Relaxed crystal structures

LiNiIrSi (F-43m), relaxed in r2SCAN:
{"group": "F-43m", "cell": {"a": 5.644}, "sites": [["Li", "4a", 0, 0, 0], ["Ni", "4c", 0.25, 0.25, 0.25], ["Ir", "4d", 0.75, 0.75, 0.75], ["Si", "4b", 0.5, 0.5, 0.5]]}

Ni3In3Ga4 (Im-3m), relaxed in r2SCAN:
{"group": "Im-3m", "cell": {"a": 8.718}, "sites": [["Ni", "12e", 0.3346, 0, 0], ["In", "12d", 0.25, 0, 0.5], ["Ga", "16f", 0.1589, 0.1589, 0.1589]]}

NiInSn2 (Cmce), relaxed in r2SCAN:
{"group": "Cmce", "cell": {"a": 17.112, "b": 6.252, "c": 6.268}, "sites": [["Ni", "8d", 0.0856, 0, 0], ["In", "8f", 0, 0.1786, 0.3219], ["Sn", "16g", 0.1664, 0.3207, 0.1816]]}

NiInSn (F-43m), relaxed in r2SCAN:
{"group": "F-43m", "cell": {"a": 6.169}, "sites": [["Ni", "4a", 0, 0, 0], ["In", "4c", 0.25, 0.25, 0.25], ["Sn", "4d", 0.75, 0.75, 0.75]]}

NiAu2In6 (P-3m1), relaxed in r2SCAN:
{"group": "P-3m1", "cell": {"a": 4.535, "c": 11.182}, "sites": [["Ni", "1a", 0, 0, 0], ["Au", "2d", "1/3", "2/3", 0.3287], ["In", "2c", 0, 0, 0.2313], ["In", "2d", "1/3", "2/3", 0.0674], ["In", "2d", "1/3", "2/3", 0.5842]]}

NiAu2Ga6 (P-3m1), relaxed in r2SCAN:
{"group": "P-3m1", "cell": {"a": 4.157, "c": 10.499}, "sites": [["Ni", "1a", 0, 0, 0], ["Au", "2d", "1/3", "2/3", 0.3256], ["Ga", "2c", 0, 0, 0.2246], ["Ga", "2d", "1/3", "2/3", 0.0634], ["Ga", "2d", "1/3", "2/3", 0.5787]]}

Ni3Au6In17Ga (P31m), relaxed in r2SCAN:
{"group": "P31m", "cell": {"a": 7.816, "c": 11.189}, "sites": [["Ni", "3c", 0.3338, 0, 0], ["In", "3c", 0.3319, 0, 0.2313], ["In", "3c", 0.3389, 0, 0.7683], ["Au", "1a", 0, 0, 0.3362], ["Au", "2b", "1/3", "2/3", 0.3296], ["In", "1a", 0, 0, 0.0699], ["In", "2b", "1/3", "2/3", 0.0681], ["Ga", "1a", 0, 0, 0.5851], ["In", "2b", "1/3", "2/3", 0.586], ["Au", "3c", 0.6805, 0, 0.6683], ["In", "3c", 0.6684, 0, 0.9312], ["In", "3c", 0.668, 0, 0.4177]]}

NiCu2In6 (P-3m1), relaxed in r2SCAN:
{"group": "P-3m1", "cell": {"a": 4.41, "c": 10.848}, "sites": [["Ni", "1a", 0, 0, 0], ["Cu", "2d", "1/3", "2/3", 0.3335], ["In", "2c", 0, 0, 0.2424], ["In", "2d", "1/3", "2/3", 0.0773], ["In", "2d", "1/3", "2/3", 0.5856]]}

NiAg2In6 (P-3m1), relaxed in r2SCAN:
{"group": "P-3m1", "cell": {"a": 4.538, "c": 11.296}, "sites": [["Ni", "1a", 0, 0, 0], ["Ag", "2d", "1/3", "2/3", 0.3272], ["In", "2c", 0, 0, 0.2297], ["In", "2d", "1/3", "2/3", 0.0671], ["In", "2d", "1/3", "2/3", 0.5829]]}

NiAg2In6 (P-3m1), relaxed in PBEsol:
{"group": "P-3m1", "cell": {"a": 4.506, "c": 11.229}, "sites": [["Ni", "1a", 0, 0, 0], ["Ag", "2d", "1/3", "2/3", 0.3271], ["In", "2c", 0, 0, 0.2302], ["In", "2d", "1/3", "2/3", 0.0677], ["In", "2d", "1/3", "2/3", 0.5827]]}

NiCu2In4Sn2 (P-3m1), relaxed in PBEsol:
{"group": "P-3m1", "cell": {"a": 4.428, "c": 10.737}, "sites": [["Ni", "1a", 0, 0, 0], ["Cu", "2d", "1/3", "2/3", 0.3285], ["Sn", "2c", 0, 0, 0.2423], ["In", "2d", "1/3", "2/3", 0.073], ["In", "2d", "1/3", "2/3", 0.5825]]}

NiAu2Ga4Ge2 (P-3m1), relaxed in PBEsol:
{"group": "P-3m1", "cell": {"a": 4.162, "c": 10.574}, "sites": [["Ni", "1a", 0, 0, 0], ["Au", "2d", "1/3", "2/3", 0.3295], ["Ga", "2c", 0, 0, 0.228], ["Ge", "2d", "1/3", "2/3", 0.0723], ["Ga", "2d", "1/3", "2/3", 0.5787]]}

NiCu2In5Sn (P3m1), relaxed in r2SCAN:
{"group": "P3m1", "cell": {"a": 4.429, "c": 10.833}, "sites": [["Ni", "1a", 0, 0, 0], ["Sn", "1a", 0, 0, 0.2394], ["In", "1a", 0, 0, 0.755], ["Cu", "1b", "1/3", "2/3", 0.3277], ["In", "1b", "1/3", "2/3", 0.069], ["In", "1b", "1/3", "2/3", 0.5838], ["Cu", "1c", "2/3", "1/3", 0.6654], ["In", "1c", "2/3", "1/3", 0.9193], ["In", "1c", "2/3", "1/3", 0.4155]]}

NiCu2In5Sn (P4/mbm), relaxed in r2SCAN:
{"group": "P4/mbm", "cell": {"a": 6.514, "c": 16.242}, "sites": [["Ni", "4e", 0, 0, 0.0797], ["Cu", "4e", 0, 0, 0.2469], ["Cu", "4e", 0, 0, 0.4157], ["Sn", "4g", 0.163, 0.663, 0], ["In", "8k", 0.3302, 0.8302, 0.1645], ["In", "8k", 0.1634, 0.6634, 0.3329], ["In", "4h", 0.3343, 0.8343, 0.5]]}
